Relaxed structures from a DFT study of Hf on Mo's site at the 1/2⟨111⟩ 71° mixed dislocation in Mo (Im-3m)

They can include metastable forms and reference structures, such as a clean host or a free molecule. Learned potentials proposed many of the starting structures, and made any amorphous part.

The defect in the dipole's cell (HfMo608), relaxed in PBEsol with the first 420 atoms held:
609
Lattice="37.2058 0 -0.4518 1.2365 31.0146 0.4354 0 0 8.1315" pbc="T T T"
Mo 36.503 13.11 -0.17
Mo 28.993 4.07 -0.117
Mo 36.82 4.25 -0.085
Mo 21.181 4.267 -0.144
Mo 25.13 6.333 -0.12
Mo 32.86 6.316 -0.112
Mo 17.371 6.608 -0.111
Mo 28.992 8.49 -0.117
Mo 36.648 8.634 -0.127
Mo 21.357 8.67 -0.1
Mo 32.789 10.741 -0.128
Mo 25.204 10.775 -0.101
Mo 28.992 12.929 -0.115
Mo 21.506 13.174 -0.055
Mo 13.905 9.036 0.001
Mo 17.725 11.089 -0.047
Mo 14.124 13.567 0.037
Mo 17.855 15.637 0.018
Mo 10.41 11.468 0.111
Mo 10.399 15.875 0.106
Mo 6.924 9.01 0.228
Mo 6.688 13.537 0.182
Mo 2.95 15.581 0.2
Mo 3.434 6.584 0.337
Mo 3.089 11.046 0.273
Mo 3.693 2.279 0.429
Mo 7.634 4.643 0.438
Mo 38.205 30.953 0.424
Mo 7.77 0.3 0.521
Mo 15.705 0.194 0.643
Mo 11.747 2.535 0.604
Mo 19.779 2.158 0.719
Mo 15.888 4.507 0.737
Mo 11.963 6.821 0.708
Mo 35.222 15.301 0.719
Mo 35.569 2.031 0.842
Mo 31.592 4.093 0.797
Mo 23.794 4.17 0.767
Mo 27.705 6.286 0.785
Mo 35.445 6.386 0.794
Mo 19.969 6.503 0.786
Mo 31.546 8.502 0.784
Mo 23.896 8.584 0.795
Mo 16.336 8.886 0.841
Mo 27.727 10.72 0.792
Mo 35.31 10.815 0.764
Mo 20.198 10.967 0.831
Mo 31.505 12.939 0.774
Mo 23.987 13.062 0.827
Mo 16.582 13.432 0.902
Mo 20.321 15.509 0.894
Mo 5.072 28.987 0.946
Mo 9.275 9.206 1.041
Mo 12.848 11.391 0.952
Mo 9.16 13.642 1.036
Mo 12.898 15.846 0.98
Mo 16.654 17.957 0.961
Mo 9.136 18.08 1.014
Mo 5.331 20.204 1.024
Mo 12.914 20.298 0.997
Mo 16.745 22.435 0.993
Mo 9.094 22.517 1.004
Mo 5.196 24.632 0.994
Mo 12.935 24.733 1.003
Mo 16.847 26.849 1.021
Mo 9.049 26.926 0.991
Mo 12.955 29.146 1.013
Mo 5.542 11.198 1.137
Mo 5.418 15.718 1.07
Mo 1.664 17.777 1.082
Mo 6.079 6.699 1.244
Mo 1.978 8.735 1.219
Mo 1.771 13.242 1.159
Mo 2.253 4.361 1.279
Mo 2.436 0.066 1.365
Mo 6.379 2.417 1.367
Mo 10.411 0.344 1.469
Mo 10.405 4.759 1.465
Mo 18.37 0.067 1.57
Mo 14.434 2.425 1.569
Mo 37.691 15.438 1.589
Mo 26.396 4.1 1.68
Mo 34.199 4.157 1.712
Mo 18.549 4.379 1.656
Mo 30.28 6.28 1.691
Mo 22.553 6.41 1.687
Mo 14.726 6.717 1.691
Mo 26.442 8.519 1.693
Mo 34.1 8.553 1.686
Mo 18.83 8.77 1.719
Mo 30.258 10.707 1.687
Mo 22.694 10.862 1.719
Mo 26.483 12.975 1.71
Mo 34.012 13.005 1.66
Mo 15.277 11.234 1.798
Mo 19.039 13.299 1.776
Mo 19.135 17.845 1.843
Mo 11.562 9.219 1.891
Mo 11.65 13.653 1.893
Mo 7.902 15.827 1.942
Mo 15.384 15.757 1.855
Mo 11.649 18.09 1.903
Mo 15.437 20.244 1.889
Mo 7.852 20.278 1.916
Mo 3.993 22.384 1.915
Mo 11.648 22.529 1.905
Mo 7.78 24.703 1.9
Mo 15.511 24.686 1.909
Mo 3.821 26.769 1.873
Mo 11.648 26.949 1.905
Mo 7.714 29.086 1.871
Mo 15.577 29.082 1.937
Mo 7.973 11.368 1.982
Mo 4.231 13.387 2.03
Mo 4.138 17.908 1.959
Mo 0.83 6.478 2.149
Mo 4.482 8.855 2.097
Mo 0.609 10.919 2.105
Mo 1.02 2.149 2.216
Mo 4.919 4.491 2.198
Mo 8.834 6.815 2.218
Mo 5.109 0.192 2.293
Mo 9.07 2.532 2.331
Mo 13.05 0.301 2.416
Mo 17.114 2.289 2.507
Mo 13.177 4.653 2.495
Mo 36.503 13.11 2.54
Mo 28.993 4.07 2.593
Mo 36.82 4.25 2.625
Mo 21.181 4.267 2.567
Mo 25.13 6.333 2.59
Mo 32.86 6.316 2.599
Mo 17.371 6.608 2.6
Mo 28.992 8.49 2.594
Mo 36.648 8.634 2.584
Mo 21.357 8.67 2.61
Mo 32.789 10.741 2.583
Mo 25.204 10.775 2.61
Mo 28.992 12.929 2.596
Mo 13.905 9.036 2.712
Mo 17.725 11.089 2.663
Mo 21.506 13.174 2.656
Mo 14.124 13.567 2.748
Mo 17.855 15.637 2.729
Mo 2.414 28.87 2.735
Mo 10.41 11.467 2.822
Mo 10.399 15.875 2.816
Mo 6.629 18.014 2.839
Mo 14.158 18.044 2.789
Mo 2.826 20.1 2.846
Mo 17.947 20.157 2.78
Mo 10.383 20.311 2.812
Mo 6.541 22.465 2.813
Mo 14.199 22.5 2.805
Mo 2.604 24.541 2.802
Mo 10.36 24.739 2.807
Mo 6.441 26.862 2.786
Mo 14.244 26.919 2.819
Mo 10.339 29.147 2.796
Mo 6.924 9.01 2.939
Mo 6.688 13.537 2.893
Mo 2.95 15.581 2.911
Mo 18.212 28.98 2.86
Mo 3.434 6.584 3.047
Mo 3.089 11.046 2.983
Mo 3.693 2.279 3.139
Mo 7.634 4.643 3.148
Mo 38.205 30.953 3.135
Mo 7.77 0.3 3.232
Mo 11.747 2.535 3.315
Mo 15.705 0.194 3.353
Mo 19.779 2.158 3.43
Mo 15.888 4.507 3.448
Mo 11.963 6.821 3.419
Mo 35.222 15.301 3.429
Mo 31.592 4.093 3.508
Mo 23.794 4.17 3.477
Mo 27.705 6.286 3.495
Mo 35.445 6.386 3.505
Mo 19.969 6.503 3.497
Mo 31.546 8.502 3.495
Mo 23.896 8.584 3.505
Mo 27.727 10.72 3.502
Mo 35.31 10.815 3.475
Mo 20.198 10.967 3.542
Mo 31.505 12.939 3.485
Mo 23.987 13.062 3.537
Mo 35.569 2.031 3.553
Mo 16.336 8.886 3.552
Mo 16.582 13.432 3.612
Mo 20.321 15.509 3.605
Mo 12.848 11.391 3.662
Mo 9.16 13.642 3.746
Mo 12.898 15.846 3.691
Mo 16.654 17.957 3.672
Mo 9.136 18.08 3.725
Mo 5.331 20.204 3.735
Mo 12.914 20.298 3.707
Mo 16.745 22.435 3.704
Mo 9.094 22.517 3.714
Mo 5.196 24.632 3.704
Mo 12.935 24.733 3.714
Mo 16.847 26.849 3.732
Mo 9.049 26.926 3.701
Mo 5.072 28.987 3.657
Mo 12.955 29.146 3.724
Mo 9.274 9.205 3.752
Mo 5.542 11.198 3.848
Mo 5.418 15.718 3.78
Mo 1.664 17.777 3.792
Mo 1.978 8.735 3.929
Mo 1.771 13.242 3.869
Mo 2.253 4.361 3.99
Mo 6.079 6.699 3.954
Mo 2.436 0.066 4.075
Mo 6.379 2.417 4.078
Mo 10.411 0.344 4.179
Mo 10.405 4.759 4.176
Mo 18.37 0.067 4.28
Mo 14.434 2.425 4.279
Mo 37.691 15.438 4.299
Mo 26.396 4.1 4.39
Mo 34.199 4.157 4.423
Mo 18.549 4.379 4.367
Mo 30.28 6.28 4.402
Mo 22.553 6.41 4.398
Mo 14.726 6.717 4.402
Mo 26.442 8.519 4.404
Mo 34.1 8.553 4.396
Mo 18.83 8.77 4.429
Mo 30.258 10.707 4.397
Mo 22.694 10.862 4.429
Mo 26.483 12.975 4.42
Mo 34.012 13.005 4.37
Mo 15.277 11.234 4.509
Mo 19.039 13.299 4.487
Mo 11.562 9.219 4.602
Mo 11.65 13.653 4.603
Mo 15.384 15.757 4.565
Mo 19.135 17.845 4.553
Mo 11.649 18.09 4.613
Mo 15.437 20.244 4.6
Mo 7.852 20.278 4.627
Mo 3.993 22.384 4.626
Mo 11.648 22.529 4.616
Mo 7.78 24.703 4.61
Mo 15.511 24.686 4.619
Mo 3.821 26.769 4.584
Mo 11.648 26.949 4.616
Mo 7.714 29.086 4.581
Mo 15.577 29.082 4.647
Mo 7.973 11.368 4.693
Mo 4.231 13.387 4.741
Mo 7.902 15.827 4.653
Mo 4.138 17.908 4.669
Mo 4.482 8.855 4.808
Mo 0.609 10.919 4.816
Mo 1.02 2.149 4.926
Mo 4.919 4.491 4.909
Mo 0.83 6.478 4.86
Mo 8.834 6.815 4.928
Mo 5.109 0.192 5.004
Mo 9.07 2.532 5.041
Mo 13.05 0.301 5.126
Mo 17.114 2.289 5.218
Mo 13.177 4.653 5.205
Mo 28.993 4.07 5.304
Mo 36.82 4.25 5.336
Mo 21.181 4.267 5.277
Mo 25.13 6.333 5.301
Mo 32.86 6.316 5.309
Mo 17.371 6.608 5.31
Mo 28.992 8.49 5.304
Mo 36.648 8.634 5.294
Mo 21.357 8.67 5.321
Mo 32.788 10.741 5.293
Mo 25.204 10.775 5.32
Mo 28.992 12.929 5.307
Mo 36.503 13.11 5.251
Mo 13.905 9.036 5.422
Mo 17.725 11.089 5.374
Mo 21.506 13.174 5.366
Mo 17.855 15.637 5.439
Mo 2.414 28.87 5.445
Mo 10.41 11.467 5.532
Mo 14.124 13.567 5.459
Mo 10.399 15.875 5.527
Mo 14.158 18.044 5.5
Mo 17.947 20.157 5.49
Mo 10.383 20.311 5.522
Mo 6.541 22.465 5.524
Mo 14.199 22.5 5.516
Mo 2.604 24.541 5.512
Mo 10.36 24.739 5.518
Mo 6.441 26.862 5.497
Mo 14.244 26.919 5.529
Mo 10.339 29.147 5.507
Mo 6.924 9.01 5.649
Mo 6.688 13.537 5.603
Mo 2.95 15.581 5.621
Mo 6.629 18.014 5.55
Mo 2.826 20.1 5.556
Mo 18.212 28.98 5.57
Mo 3.089 11.046 5.694
Mo 3.693 2.279 5.85
Mo 3.434 6.584 5.758
Mo 38.205 30.953 5.845
Mo 7.77 0.3 5.942
Mo 7.634 4.642 5.859
Mo 11.747 2.535 6.025
Mo 15.705 0.194 6.064
Mo 19.779 2.158 6.14
Mo 11.963 6.821 6.129
Mo 35.222 15.301 6.14
Mo 31.592 4.093 6.218
Mo 23.794 4.17 6.188
Mo 15.888 4.507 6.158
Mo 27.705 6.286 6.206
Mo 35.445 6.386 6.215
Mo 19.969 6.503 6.207
Mo 31.546 8.502 6.205
Mo 23.896 8.584 6.216
Mo 27.727 10.72 6.213
Mo 35.31 10.815 6.185
Mo 31.505 12.939 6.195
Mo 23.987 13.062 6.248
Mo 35.569 2.031 6.263
Mo 16.336 8.886 6.262
Mo 20.198 10.967 6.252
Mo 16.582 13.432 6.323
Mo 20.321 15.509 6.315
Mo 12.848 11.39 6.373
Mo 12.898 15.846 6.401
Mo 16.654 17.957 6.382
Mo 9.136 18.08 6.435
Mo 5.331 20.204 6.445
Mo 12.914 20.298 6.418
Mo 16.745 22.435 6.415
Mo 9.094 22.517 6.425
Mo 5.196 24.632 6.415
Mo 12.935 24.733 6.424
Mo 16.847 26.849 6.442
Mo 9.049 26.926 6.412
Mo 5.072 28.987 6.367
Mo 12.955 29.146 6.434
Mo 9.274 9.206 6.463
Mo 9.16 13.642 6.457
Mo 5.418 15.718 6.491
Mo 1.664 17.777 6.503
Mo 1.978 8.735 6.64
Mo 5.542 11.198 6.558
Mo 1.771 13.242 6.58
Mo 2.253 4.361 6.7
Mo 6.079 6.699 6.665
Mo 2.436 0.066 6.786
Mo 6.379 2.417 6.789
Mo 10.411 0.344 6.89
Mo 10.405 4.758 6.887
Mo 18.37 0.067 6.991
Mo 14.434 2.425 6.99
Mo 37.691 15.438 7.009
Mo 26.396 4.1 7.101
Mo 34.199 4.157 7.134
Mo 18.549 4.379 7.078
Mo 30.28 6.28 7.113
Mo 22.553 6.41 7.109
Mo 14.726 6.717 7.113
Mo 26.442 8.519 7.115
Mo 34.1 8.553 7.107
Mo 18.83 8.77 7.14
Mo 30.258 10.707 7.108
Mo 22.694 10.862 7.14
Mo 26.483 12.975 7.131
Mo 34.012 13.005 7.081
Mo 15.277 11.234 7.22
Mo 19.039 13.299 7.198
Mo 11.562 9.219 7.313
Mo 11.65 13.653 7.314
Mo 15.384 15.757 7.276
Mo 19.135 17.845 7.264
Mo 11.649 18.09 7.324
Mo 15.437 20.244 7.311
Mo 7.852 20.278 7.338
Mo 3.993 22.384 7.337
Mo 11.648 22.529 7.327
Mo 7.78 24.703 7.321
Mo 15.511 24.686 7.33
Mo 3.821 26.769 7.295
Mo 11.648 26.949 7.327
Mo 7.714 29.086 7.292
Mo 7.973 11.368 7.404
Mo 7.902 15.827 7.364
Mo 4.138 17.908 7.38
Mo 15.577 29.082 7.358
Mo 4.482 8.855 7.519
Mo 0.609 10.919 7.527
Mo 4.231 13.387 7.452
Mo 1.02 2.149 7.637
Mo 4.919 4.491 7.62
Mo 0.83 6.478 7.571
Mo 8.834 6.815 7.639
Mo 5.109 0.192 7.715
Mo 13.05 0.301 7.837
Mo 9.07 2.532 7.752
Mo 17.114 2.289 7.929
Mo 13.177 4.653 7.916
Mo 14.158 18.044 8.211
Mo 17.947 20.157 8.201
Mo 10.383 20.311 8.233
Mo 6.541 22.465 8.235
Mo 14.199 22.5 8.227
Mo 2.604 24.541 8.223
Mo 10.36 24.739 8.229
Mo 6.441 26.862 8.208
Mo 14.244 26.919 8.24
Mo 2.414 28.87 8.156
Mo 10.339 29.147 8.218
Mo 6.629 18.014 8.261
Mo 2.826 20.1 8.267
Mo 18.212 28.98 8.281
Mo 32.741 15.192 -0.154
Mo 25.063 1.937 -0.147
Mo 32.929 1.938 -0.08
Mo 25.254 15.256 -0.068
Mo 21.599 17.718 0.012
Mo 25.354 19.773 -0.013
Mo 21.808 22.249 0.071
Mo 25.894 24.298 0.095
Mo 22.094 26.639 0.135
Mo 26.208 28.593 0.219
Mo 22.272 30.952 0.22
Mo 30.301 26.333 0.308
Mo 30.234 30.679 0.325
Mo 34.273 28.613 0.426
Mo 34.584 24.323 0.544
Mo 35.093 19.826 0.649
Mo 31.482 17.374 0.75
Mo 31.338 21.841 0.745
Mo 27.685 1.876 0.776
Mo 27.741 15.165 0.807
Mo 27.776 19.59 0.831
Mo 24.054 17.581 0.885
Mo 24.295 22.125 0.949
Mo 20.44 20.052 0.958
Mo 1.456 22.283 1.021
Mo 20.673 24.516 1.002
Mo 1.187 26.658 0.961
Hf 28.808 24.142 1.109
Mo 24.753 26.51 1.053
Mo 20.862 28.861 1.07
Mo 24.938 30.823 1.149
Mo 28.9 28.493 1.193
Mo 32.876 30.726 1.27
Mo 33.035 26.393 1.36
Mo 36.955 28.744 1.362
Mo 37.548 19.974 1.514
Mo 33.704 22.017 1.549
Mo 37.211 24.435 1.451
Mo 22.427 2.04 1.64
Mo 33.952 17.487 1.605
Mo 30.302 1.875 1.704
Mo 30.243 15.14 1.681
Mo 26.511 17.437 1.749
Mo 30.232 19.532 1.676
Mo 22.783 15.379 1.769
Mo 22.91 19.926 1.835
Mo 26.715 21.961 1.789
Mo 19.283 22.349 1.889
Mo 23.265 24.41 1.906
Mo 19.46 26.753 1.933
Mo 27.455 26.398 2.038
Mo 23.53 28.729 1.993
Mo 27.592 30.717 2.086
Mo 31.591 28.506 2.183
Mo 35.536 30.832 2.208
Mo 31.865 24.225 2.3
Mo 35.734 26.534 2.303
Mo 36.154 22.165 2.399
Mo 36.409 17.634 2.468
Mo 32.66 19.663 2.511
Mo 25.064 1.938 2.563
Mo 32.928 1.936 2.63
Mo 32.74 15.193 2.556
Mo 25.254 15.256 2.642
Mo 28.992 17.35 2.604
Mo 29.033 21.719 2.625
Mo 21.599 17.718 2.722
Mo 25.357 19.778 2.699
Mo 21.806 22.249 2.782
Mo 25.922 24.301 2.811
Mo 18.089 24.61 2.812
Mo 22.093 26.639 2.845
Mo 26.211 28.589 2.93
Mo 22.271 30.953 2.929
Mo 30.233 30.681 3.036
Mo 30.267 26.28 3.053
Mo 34.273 28.613 3.138
Mo 34.574 24.324 3.255
Mo 35.093 19.827 3.358
Mo 31.341 21.838 3.444
Mo 27.684 1.875 3.488
Mo 27.742 15.165 3.518
Mo 31.484 17.373 3.46
Mo 27.784 19.594 3.547
Mo 24.054 17.58 3.597
Mo 20.441 20.052 3.669
Mo 24.295 22.129 3.663
Mo 1.456 22.283 3.732
Mo 20.67 24.516 3.714
Mo 1.186 26.658 3.671
Mo 24.75 26.509 3.766
Mo 20.863 28.86 3.781
Mo 28.702 24.204 3.887
Mo 28.906 28.491 3.906
Mo 24.935 30.828 3.86
Mo 32.878 30.729 3.983
Mo 33.035 26.398 4.077
Mo 36.953 28.744 4.072
Mo 37.548 19.974 4.225
Mo 37.211 24.435 4.162
Mo 33.953 17.487 4.314
Mo 33.7 22.016 4.26
Mo 30.302 1.878 4.414
Mo 22.429 2.037 4.35
Mo 30.243 15.139 4.391
Mo 30.232 19.536 4.387
Mo 22.783 15.379 4.48
Mo 26.51 17.435 4.458
Mo 22.91 19.926 4.545
Mo 26.717 21.971 4.504
Mo 19.282 22.349 4.6
Mo 23.27 24.41 4.615
Mo 19.459 26.753 4.643
Mo 27.464 26.378 4.73
Mo 23.528 28.732 4.701
Mo 27.591 30.718 4.795
Mo 31.582 28.499 4.889
Mo 35.539 30.833 4.917
Mo 31.843 24.216 5.004
Mo 35.733 26.534 5.012
Mo 36.153 22.166 5.11
Mo 36.409 17.634 5.179
Mo 32.661 19.661 5.222
Mo 25.064 1.938 5.274
Mo 32.928 1.936 5.342
Mo 32.74 15.194 5.267
Mo 28.992 17.351 5.315
Mo 29.059 21.751 5.312
Mo 25.254 15.256 5.353
Mo 21.599 17.718 5.433
Mo 25.356 19.776 5.41
Mo 21.807 22.25 5.493
Mo 25.91 24.3 5.522
Mo 18.088 24.609 5.523
Mo 22.094 26.639 5.557
Mo 26.211 28.592 5.645
Mo 22.27 30.953 5.642
Mo 30.235 30.679 5.748
Mo 30.262 26.275 5.751
Mo 34.272 28.615 5.85
Mo 34.575 24.323 5.964
Mo 35.095 19.825 6.069
Mo 27.685 1.874 6.198
Mo 27.741 15.165 6.228
Mo 31.484 17.369 6.17
Mo 27.775 19.594 6.246
Mo 31.35 21.833 6.163
Mo 24.053 17.58 6.306
Mo 20.441 20.052 6.379
Mo 24.3 22.126 6.37
Mo 1.456 22.282 6.442
Mo 28.707 24.173 6.449
Mo 20.67 24.516 6.424
Mo 1.187 26.658 6.382
Mo 24.752 26.518 6.47
Mo 20.863 28.86 6.491
Mo 28.894 28.491 6.609
Mo 24.937 30.824 6.569
Mo 32.88 30.733 6.69
Mo 33.038 26.391 6.775
Mo 36.954 28.743 6.782
Mo 37.548 19.974 6.935
Mo 37.214 24.435 6.872
Mo 33.952 17.487 7.025
Mo 33.705 22.017 6.975
Mo 30.302 1.877 7.126
Mo 22.429 2.038 7.061
Mo 30.243 15.139 7.102
Mo 30.228 19.535 7.093
Mo 22.784 15.379 7.19
Mo 26.51 17.435 7.168
Mo 26.726 21.98 7.215
Mo 22.909 19.926 7.256
Mo 19.283 22.349 7.31
Mo 23.276 24.411 7.326
Mo 27.475 26.351 7.438
Mo 19.46 26.753 7.354
Mo 23.528 28.73 7.414
Mo 27.592 30.718 7.507
Mo 31.583 28.495 7.602
Mo 35.538 30.832 7.63
Mo 31.845 24.221 7.713
Mo 35.733 26.533 7.723
Mo 36.157 22.165 7.819
Mo 36.409 17.634 7.889
Mo 32.66 19.66 7.933
Mo 28.99 17.351 8.024
Mo 29.065 21.693 7.994
Mo 18.088 24.61 8.234
